Relaxed structures: Pnma BaCl2(001) on C2/c GdNbO4(010)

3 cells of BaCl2(001) on 4 of GdNbO4(010), with [100] along [102]; the film is strained by +1.6% and −3.6% in the plane and +1.0% along its normal. The learned potential PET-MAD placed the film on the substrate, for up to three pairs of terminations. DFT then relaxed up to 6 Å on each side of the interface, with the rest of the substrate held and the rest of the film rigid, and the same atoms of each slab alone.

The interface (24 Ba, 48 Cl, 32 Gd, 32 Nb and 128 O atoms), relaxed in r2SCAN+rVV10:
264
Lattice="5.4927 5.3099 0 -9.3945 10.6199 0 0 0 53.76" pbc="T T F"
O 0.148 4.219 6.583
O -1.894 6.413 6.582
O 3.201 6.413 6.582
O -4.549 9.529 6.583
O 0.546 9.529 6.583
O -6.591 11.723 6.582
O -1.496 11.723 6.582
O -4.151 14.839 6.583
Gd 1.473 2.656 7.569
Nb -0.876 5.312 7.628
Nb 4.219 5.312 7.628
Gd -3.224 7.966 7.569
Gd 1.871 7.966 7.569
Nb -5.573 10.622 7.628
Nb -0.478 10.622 7.628
Gd -2.826 13.276 7.569
O -0.046 1.275 8.449
O -2.099 4.035 8.444
O 2.996 4.035 8.444
O -4.743 6.585 8.449
O 0.352 6.585 8.449
O -6.796 9.345 8.444
O -1.701 9.345 8.444
O -4.345 11.895 8.449
O 0.505 3.988 9.26
O -2.253 6.632 9.259
O 2.842 6.632 9.259
O -4.192 9.298 9.26
O 0.903 9.298 9.26
O -6.95 11.942 9.259
O -1.855 11.942 9.259
O -3.794 14.608 9.26
Nb -3.424 5.311 10.031
Nb 1.671 5.312 10.031
Nb -8.121 10.621 10.031
Nb -3.026 10.621 10.031
Gd -1.073 2.656 10.274
Gd -5.771 7.965 10.274
Gd -0.675 7.965 10.274
Gd -5.373 13.275 10.274
O 0.057 0.846 11.149
O -2.206 4.465 11.147
O 2.889 4.465 11.147
O -4.641 6.155 11.149
O 0.454 6.155 11.149
O -6.903 9.775 11.147
O -1.808 9.775 11.147
O -4.243 11.465 11.149
O 0.279 3.495 12.023
O -2.031 7.125 12.023
O 3.064 7.125 12.023
O -4.418 8.805 12.023
O 0.677 8.805 12.023
O -6.728 12.435 12.023
O -1.633 12.435 12.023
O -4.021 14.115 12.023
Gd -0.876 5.31 12.918
Gd 4.219 5.31 12.918
Gd -5.573 10.62 12.918
Gd -0.478 10.62 12.918
Nb 1.473 2.655 13.165
Nb -3.225 7.965 13.165
Nb 1.87 7.965 13.165
Nb -2.827 13.275 13.165
O 0.322 1.356 13.986
O -2.472 3.954 13.986
O 2.623 3.954 13.986
O -4.375 6.665 13.986
O 0.72 6.665 13.986
O -7.169 9.264 13.986
O -2.074 9.264 13.986
O -3.978 11.975 13.986
O 0.076 3.954 14.691
O -1.828 6.665 14.691
O 3.267 6.665 14.691
O -4.621 9.264 14.691
O 0.474 9.264 14.691
O -6.525 11.975 14.691
O -1.43 11.975 14.691
O -4.224 14.574 14.691
Nb -1.075 2.655 15.511
Nb -5.772 7.965 15.511
Nb -0.677 7.965 15.511
Nb -5.374 13.275 15.511
Gd -3.424 5.31 15.758
Gd 1.672 5.31 15.758
Gd -8.121 10.62 15.758
Gd -3.026 10.62 15.758
O 0.119 1.815 16.653
O -2.268 3.495 16.653
O 2.827 3.495 16.653
O -4.579 7.125 16.653
O 0.517 7.125 16.653
O -6.966 8.805 16.653
O -1.871 8.805 16.653
O -4.181 12.435 16.653
O 0.318 4.47 17.53
O -2.07 6.15 17.53
O 3.025 6.15 17.53
O -4.38 9.78 17.53
O 0.715 9.78 17.53
O -6.767 11.46 17.53
O -1.672 11.46 17.53
O -3.982 15.089 17.53
Gd 1.473 2.655 18.426
Gd -3.225 7.965 18.426
Gd 1.87 7.965 18.426
Gd -2.827 13.275 18.426
Nb -0.876 5.31 18.672
Nb 4.219 5.31 18.672
Nb -5.573 10.62 18.672
Nb -0.478 10.62 18.672
O -0.123 1.299 19.493
O -2.027 4.011 19.493
O 3.068 4.011 19.493
O -4.82 6.609 19.493
O 0.275 6.609 19.493
O -6.724 9.32 19.493
O -1.629 9.32 19.493
O -4.423 11.919 19.493
O 0.521 4.011 20.198
O -2.273 6.609 20.198
O 2.822 6.609 20.198
O -4.176 9.32 20.198
O 0.919 9.32 20.198
O -6.97 11.919 20.198
O -1.875 11.919 20.198
O -3.779 14.63 20.198
Nb -3.424 5.31 21.019
Nb 1.672 5.31 21.019
Nb -8.121 10.62 21.019
Nb -3.026 10.62 21.019
Gd -1.075 2.655 21.265
Gd -5.772 7.965 21.265
Gd -0.677 7.965 21.265
Gd -5.374 13.275 21.265
O 0.08 0.84 22.16
O -2.23 4.47 22.16
O 2.865 4.47 22.16
O -4.617 6.15 22.16
O 0.478 6.15 22.16
O -6.927 9.78 22.16
O -1.832 9.78 22.16
O -4.219 11.46 22.16
O 0.269 3.515 23.03
O -4.41 8.801 23.026
O -6.743 12.438 23.006
O -2.02 7.13 23.081
O 3.061 7.121 23.064
O 0.661 8.8 23.094
O -1.625 12.422 23.058
O -4.024 14.127 23.076
Gd 4.227 5.324 23.945
Gd -5.59 10.62 23.897
Gd -0.882 5.319 23.961
Gd -0.468 10.609 23.952
Nb 1.461 2.656 24.158
Nb -3.241 7.967 24.2
Nb 1.875 7.956 24.218
Nb -2.801 13.289 24.187
O 0.294 1.364 24.941
O 2.694 3.924 24.977
O -2.503 3.994 24.982
O -4.404 6.651 24.966
O 0.691 6.675 25.037
O -7.164 9.291 24.96
O -2.032 9.266 25.003
O -4.038 12.009 24.971
O -6.627 11.941 25.633
O 0.178 3.984 25.687
O -4.519 9.264 25.656
O -1.938 6.706 25.823
O 3.218 6.695 25.764
O -1.543 12.042 25.778
O 0.49 9.235 25.868
O -4.151 14.579 25.86
Nb -5.409 13.209 26.443
Nb -1.028 2.713 26.548
Nb -5.754 8.028 26.538
Nb -0.747 7.965 26.644
Gd -3.064 10.655 26.635
Gd 1.746 5.308 26.717
Gd -3.486 5.283 26.832
Gd -8.104 10.68 26.779
O 0.145 1.82 27.585
O 2.876 3.437 27.619
O -1.983 3.814 27.618
O -4.722 7.016 27.611
O -6.589 9.234 27.595
O -4.55 12.102 27.645
O 0.219 6.811 27.728
O -1.833 9.017 27.732
Cl 3.329 5.914 29.075
Cl 0.807 9.642 29.516
Cl -2.425 12.845 29.733
Ba -5.449 13.434 30.048
Cl -7.745 11.248 30.137
Ba 0.758 6.56 30.362
Ba -2.226 9.937 30.373
Cl -1.304 4.319 30.597
Cl -4.417 7.854 30.577
Cl 1.874 4.109 31.878
Cl -4.565 11.189 31.934
Cl -1.36 7.669 32.046
Ba -6.659 9.02 32.237
Ba -0.273 1.991 32.308
Ba -3.486 5.517 32.34
Cl -4.235 14.748 32.831
Cl 2.08 7.634 32.969
Cl -1.105 11.145 33.005
Cl -0.691 5.003 34.348
Cl -7.006 12.117 34.33
Cl -3.84 8.561 34.383
Ba 2.398 4.698 34.878
Ba -0.734 8.238 34.878
Ba -3.865 11.778 34.878
Cl -0.915 1.526 35.351
Cl -4.046 5.066 35.351
Cl -7.178 8.605 35.351
Cl 1.422 7.013 36.668
Cl -1.709 10.553 36.668
Cl -4.841 14.093 36.668
Ba -1.888 3.841 37.138
Ba -5.02 7.381 37.138
Ba -8.151 10.921 37.138
Cl 1.222 3.526 37.657
Cl -1.91 7.066 37.657
Cl -5.041 10.606 37.657
Cl 3.97 6.18 39.12
Cl 0.839 9.72 39.12
Cl -2.293 13.26 39.12
Ba 0.858 6.496 39.638
Ba -2.273 10.036 39.638
Ba -5.405 13.576 39.638
Cl -1.322 4.357 40.109
Cl -4.454 7.897 40.109
Cl -7.585 11.437 40.109
Cl 1.832 4.18 41.424
Cl -1.3 7.72 41.424
Cl -4.431 11.26 41.424
Ba -0.347 2.041 41.898
Ba -3.479 5.581 41.898
Ba -6.61 9.121 41.898
Cl 2.03 7.666 42.435
Cl -1.102 11.206 42.435
Cl -4.233 14.745 42.435
Cl -0.694 4.997 43.851
Cl -3.826 8.537 43.851
Cl -6.958 12.077 43.851
Ba 2.398 4.654 44.533
Ba -0.734 8.194 44.533
Ba -3.865 11.734 44.533
Cl -0.951 1.481 44.817
Cl -4.083 5.021 44.817
Cl -7.214 8.561 44.817
Cl 1.453 7.027 46.399
Cl -1.678 10.567 46.399
Cl -4.81 14.107 46.399
Ba -1.853 3.865 46.469
Ba -4.984 7.405 46.469
Ba -8.116 10.945 46.469
Cl 1.003 3.271 47.185
Cl -2.129 6.811 47.185
Cl -5.26 10.351 47.185

The strained slab of Pnma BaCl2(001) alone (24 Ba and 48 Cl atoms), relaxed in r2SCAN+rVV10:
72
Lattice="5.4927 5.3099 0 -9.3945 10.6199 0 0 0 30.72" pbc="T T F"
Cl 3.733 5.968 6.566
Cl 0.602 9.505 6.569
Cl -2.53 13.046 6.561
Cl -1.307 4.409 7.344
Ba 0.872 6.56 7.285
Cl -4.44 7.951 7.343
Ba -2.258 10.103 7.284
Cl -7.572 11.492 7.344
Ba -5.388 13.646 7.279
Cl 1.773 4.181 8.935
Cl -1.361 7.719 8.936
Cl -4.491 11.263 8.932
Ba -0.359 2.029 9.215
Ba -3.495 5.565 9.208
Ba -6.624 9.112 9.208
Cl 2.035 7.696 9.898
Cl -1.096 11.235 9.895
Cl -4.225 14.778 9.892
Cl -0.744 5.069 11.313
Cl -3.877 8.617 11.315
Cl -7.009 12.15 11.312
Ba 2.367 4.753 11.852
Ba -0.765 8.293 11.852
Ba -3.896 11.833 11.852
Cl -0.946 1.58 12.325
Cl -4.077 5.12 12.325
Cl -7.209 8.66 12.325
Cl 1.391 7.068 13.642
Cl -1.74 10.608 13.642
Cl -4.872 14.148 13.642
Ba -1.919 3.896 14.112
Ba -5.051 7.436 14.112
Ba -8.182 10.976 14.112
Cl 1.191 3.58 14.63
Cl -1.941 7.12 14.63
Cl -5.072 10.66 14.63
Cl 3.939 6.235 16.094
Cl 0.808 9.775 16.094
Cl -2.324 13.315 16.094
Ba 0.827 6.551 16.612
Ba -2.304 10.091 16.612
Ba -5.436 13.631 16.612
Cl -1.353 4.412 17.083
Cl -4.485 7.952 17.083
Cl -7.616 11.492 17.083
Cl 1.801 4.235 18.398
Cl -1.33 7.775 18.398
Cl -4.462 11.315 18.398
Ba -0.378 2.096 18.872
Ba -3.51 5.636 18.872
Ba -6.641 9.176 18.872
Cl 1.999 7.72 19.409
Cl -1.133 11.26 19.409
Cl -4.264 14.8 19.409
Cl -0.725 5.052 20.825
Cl -3.857 8.592 20.825
Cl -6.988 12.132 20.825
Ba 2.367 4.709 21.507
Ba -0.765 8.249 21.507
Ba -3.896 11.789 21.507
Cl -0.982 1.536 21.791
Cl -4.114 5.076 21.791
Cl -7.245 8.616 21.791
Ba -1.884 3.92 23.443
Cl 1.423 7.082 23.373
Ba -5.015 7.46 23.443
Cl -1.709 10.622 23.373
Ba -8.147 11 23.443
Cl -4.84 14.162 23.373
Cl 0.972 3.326 24.159
Cl -2.159 6.866 24.159
Cl -5.291 10.406 24.159
